Relaxed structures from a DFT study of TaN (P-6m2); WC-type structure, in uniaxial strain normal to (11-20)

They can include metastable forms, forms that only their symmetry keeps from distorting, and reference structures, such as a clean host or a free molecule. Many lattices were held, and may come from another functional.

The crystal (TaN), relaxed in r2SCAN with its uniaxial tensile strain held at 1.2% and no other strain:
{"group": "Amm2", "cell": {"a": 2.885, "b": 2.971, "c": 5.085}, "sites": [["N", "2b", 0.5, 0, 0.3334], ["Ta", "2a", 0, 0, 0.9999]]}

The crystal (TaN), relaxed in r2SCAN with its uniaxial tensile strain held at 3% and no other strain:
{"group": "Amm2", "cell": {"a": 2.885, "b": 3.024, "c": 5.085}, "sites": [["N", "2b", 0.5, 0, 0.3336], ["Ta", "2a", 0, 0, 0.9997]]}

The crystal (TaN), relaxed in r2SCAN with its uniaxial tensile strain held at 6% and no other strain:
{"group": "Amm2", "cell": {"a": 2.885, "b": 3.112, "c": 5.085}, "sites": [["N", "2b", 0.5, 0, 0.3336], ["Ta", "2a", 0, 0, 0.9997]]}

The crystal (TaN), relaxed in r2SCAN with its uniaxial tensile strain held at 9% and no other strain:
{"group": "Amm2", "cell": {"a": 2.885, "b": 3.2, "c": 5.085}, "sites": [["N", "2b", 0.5, 0, 0.3333], ["Ta", "2a", 0, 0, 0]]}

The crystal (TaN), relaxed in r2SCAN with its uniaxial tensile strain held at 12% and no other strain:
{"group": "Amm2", "cell": {"a": 2.885, "b": 3.288, "c": 5.085}, "sites": [["N", "2b", 0.5, 0, 0.3329], ["Ta", "2a", 0, 0, 0.0004]]}

The crystal (TaN), relaxed in r2SCAN with its uniaxial tensile strain held at 15% and no other strain:
{"group": "Amm2", "cell": {"a": 2.885, "b": 3.376, "c": 5.085}, "sites": [["N", "2b", 0.5, 0, 0.3322], ["Ta", "2a", 0, 0, 0.0012]]}

The crystal (TaN), relaxed in r2SCAN with its uniaxial tensile strain held at 18% and no other strain:
{"group": "Amm2", "cell": {"a": 2.885, "b": 3.464, "c": 5.085}, "sites": [["N", "2b", 0.5, 0, 0.3312], ["Ta", "2a", 0, 0, 0.0021]]}

The crystal (TaN), relaxed in r2SCAN with its uniaxial tensile strain held at 21% and no other strain:
{"group": "Amm2", "cell": {"a": 2.885, "b": 3.552, "c": 5.085}, "sites": [["N", "2b", 0.5, 0, 0.3302], ["Ta", "2a", 0, 0, 0.0032]]}

The crystal (TaN), relaxed in r2SCAN with its uniaxial tensile strain held at 24% and no other strain:
{"group": "Amm2", "cell": {"a": 2.885, "b": 3.64, "c": 5.085}, "sites": [["N", "2b", 0.5, 0, 0.329], ["Ta", "2a", 0, 0, 0.0044]]}

The crystal (TaN), relaxed in r2SCAN with its uniaxial tensile strain held at 30% and no other strain:
{"group": "Amm2", "cell": {"a": 2.885, "b": 3.817, "c": 5.085}, "sites": [["N", "2b", 0.5, 0, 0.3259], ["Ta", "2a", 0, 0, 0.0075]]}

The crystal (TaN), relaxed in r2SCAN with its uniaxial tensile strain held at 33% and no other strain:
{"group": "Amm2", "cell": {"a": 2.885, "b": 3.905, "c": 5.085}, "sites": [["N", "2b", 0.5, 0, 0.3239], ["Ta", "2a", 0, 0, 0.0094]]}

The crystal (TaN), relaxed in r2SCAN with its uniaxial tensile strain held at 27% and no other strain:
{"group": "Amm2", "cell": {"a": 2.885, "b": 3.729, "c": 5.085}, "sites": [["N", "2b", 0.5, 0, 0.3275], ["Ta", "2a", 0, 0, 0.0059]]}

The crystal (TaN), relaxed in PBEsol with its uniaxial tensile strain held at 1.2% and no other strain:
{"group": "Amm2", "cell": {"a": 2.872, "b": 2.96, "c": 5.066}, "sites": [["N", "2b", 0.5, 0, 0.3335], ["Ta", "2a", 0, 0, 0.9999]]}

The crystal (TaN), relaxed in PBEsol with its uniaxial tensile strain held at 3% and no other strain:
{"group": "Amm2", "cell": {"a": 2.872, "b": 3.013, "c": 5.066}, "sites": [["N", "2b", 0.5, 0, 0.3337], ["Ta", "2a", 0, 0, 0.9996]]}

The crystal (TaN), relaxed in PBEsol with its uniaxial tensile strain held at 6% and no other strain:
{"group": "Amm2", "cell": {"a": 2.872, "b": 3.101, "c": 5.066}, "sites": [["N", "2b", 0.5, 0, 0.3339], ["Ta", "2a", 0, 0, 0.9994]]}

The crystal (TaN), relaxed in PBEsol with its uniaxial tensile strain held at 9% and no other strain:
{"group": "Amm2", "cell": {"a": 2.872, "b": 3.188, "c": 5.066}, "sites": [["N", "2b", 0.5, 0, 0.334], ["Ta", "2a", 0, 0, 0.9994]]}

The crystal (TaN), relaxed in PBEsol with its uniaxial tensile strain held at 12% and no other strain:
{"group": "Amm2", "cell": {"a": 2.872, "b": 3.276, "c": 5.066}, "sites": [["N", "2b", 0.5, 0, 0.3338], ["Ta", "2a", 0, 0, 0.9995]]}

The crystal (TaN), relaxed in PBEsol with its uniaxial tensile strain held at 15% and no other strain:
{"group": "Amm2", "cell": {"a": 2.872, "b": 3.364, "c": 5.066}, "sites": [["N", "2b", 0.5, 0, 0.3333], ["Ta", "2a", 0, 0, 0]]}

The crystal (TaN), relaxed in PBEsol with its uniaxial tensile strain held at 18% and no other strain:
{"group": "Amm2", "cell": {"a": 2.872, "b": 3.452, "c": 5.066}, "sites": [["N", "2b", 0.5, 0, 0.3324], ["Ta", "2a", 0, 0, 0.0009]]}

The crystal (TaN), relaxed in PBEsol with its uniaxial tensile strain held at 21% and no other strain:
{"group": "Amm2", "cell": {"a": 2.872, "b": 3.539, "c": 5.066}, "sites": [["N", "2b", 0.5, 0, 0.3315], ["Ta", "2a", 0, 0, 0.0019]]}

The crystal (TaN), relaxed in PBEsol with its uniaxial tensile strain held at 24% and no other strain:
{"group": "Amm2", "cell": {"a": 2.872, "b": 3.627, "c": 5.066}, "sites": [["N", "2b", 0.5, 0, 0.3304], ["Ta", "2a", 0, 0, 0.003]]}

The crystal (TaN), relaxed in PBEsol with its uniaxial tensile strain held at 30% and no other strain:
{"group": "Amm2", "cell": {"a": 2.872, "b": 3.803, "c": 5.066}, "sites": [["N", "2b", 0.5, 0, 0.3275], ["Ta", "2a", 0, 0, 0.0058]]}

The crystal (TaN), relaxed in PBEsol with its uniaxial tensile strain held at 33% and no other strain:
{"group": "Amm2", "cell": {"a": 2.872, "b": 3.89, "c": 5.066}, "sites": [["N", "2b", 0.5, 0, 0.3256], ["Ta", "2a", 0, 0, 0.0077]]}

The crystal (TaN), relaxed in PBEsol with its uniaxial tensile strain held at 27% and no other strain:
{"group": "Amm2", "cell": {"a": 2.872, "b": 3.715, "c": 5.066}, "sites": [["N", "2b", 0.5, 0, 0.329], ["Ta", "2a", 0, 0, 0.0043]]}

The crystal (TaN), relaxed in RPBE with its uniaxial tensile strain held at 1.2% and no other strain:
{"group": "Amm2", "cell": {"a": 2.913, "b": 3.0, "c": 5.134}, "sites": [["N", "2b", 0.5, 0, 0.3334], ["Ta", "2a", 0, 0, 0.9999]]}

The crystal (TaN), relaxed in RPBE with its uniaxial tensile strain held at 3% and no other strain:
{"group": "Amm2", "cell": {"a": 2.913, "b": 3.053, "c": 5.134}, "sites": [["N", "2b", 0.5, 0, 0.3336], ["Ta", "2a", 0, 0, 0.9998]]}

The crystal (TaN), relaxed in RPBE with its uniaxial tensile strain held at 6% and no other strain:
{"group": "Amm2", "cell": {"a": 2.913, "b": 3.142, "c": 5.134}, "sites": [["N", "2b", 0.5, 0, 0.3336], ["Ta", "2a", 0, 0, 0.9998]]}

The crystal (TaN), relaxed in RPBE with its uniaxial tensile strain held at 9% and no other strain:
{"group": "Amm2", "cell": {"a": 2.913, "b": 3.231, "c": 5.134}, "sites": [["N", "2b", 0.5, 0, 0.3333], ["Ta", "2a", 0, 0, 0]]}

The crystal (TaN), relaxed in RPBE with its uniaxial tensile strain held at 12% and no other strain:
{"group": "Amm2", "cell": {"a": 2.913, "b": 3.32, "c": 5.134}, "sites": [["N", "2b", 0.5, 0, 0.3329], ["Ta", "2a", 0, 0, 0.0004]]}

The crystal (TaN), relaxed in RPBE with its uniaxial tensile strain held at 15% and no other strain:
{"group": "Amm2", "cell": {"a": 2.913, "b": 3.409, "c": 5.134}, "sites": [["N", "2b", 0.5, 0, 0.332], ["Ta", "2a", 0, 0, 0.0013]]}

The crystal (TaN), relaxed in RPBE with its uniaxial tensile strain held at 18% and no other strain:
{"group": "Amm2", "cell": {"a": 2.913, "b": 3.497, "c": 5.134}, "sites": [["N", "2b", 0.5, 0, 0.331], ["Ta", "2a", 0, 0, 0.0024]]}

The crystal (TaN), relaxed in RPBE with its uniaxial tensile strain held at 21% and no other strain:
{"group": "Amm2", "cell": {"a": 2.913, "b": 3.586, "c": 5.134}, "sites": [["N", "2b", 0.5, 0, 0.3299], ["Ta", "2a", 0, 0, 0.0034]]}

The crystal (TaN), relaxed in RPBE with its uniaxial tensile strain held at 24% and no other strain:
{"group": "Amm2", "cell": {"a": 2.913, "b": 3.675, "c": 5.134}, "sites": [["N", "2b", 0.5, 0, 0.3286], ["Ta", "2a", 0, 0, 0.0047]]}

The crystal (TaN), relaxed in RPBE with its uniaxial tensile strain held at 30% and no other strain:
{"group": "Amm2", "cell": {"a": 2.913, "b": 3.853, "c": 5.134}, "sites": [["N", "2b", 0.5, 0, 0.3252], ["Ta", "2a", 0, 0, 0.0081]]}

The crystal (TaN), relaxed in RPBE with its uniaxial tensile strain held at 33% and no other strain:
{"group": "Amm2", "cell": {"a": 2.913, "b": 3.942, "c": 5.134}, "sites": [["N", "2b", 0.5, 0, 0.3229], ["Ta", "2a", 0, 0, 0.0104]]}

The crystal (TaN), relaxed in RPBE with its uniaxial tensile strain held at 27% and no other strain:
{"group": "Amm2", "cell": {"a": 2.913, "b": 3.764, "c": 5.134}, "sites": [["N", "2b", 0.5, 0, 0.327], ["Ta", "2a", 0, 0, 0.0064]]}
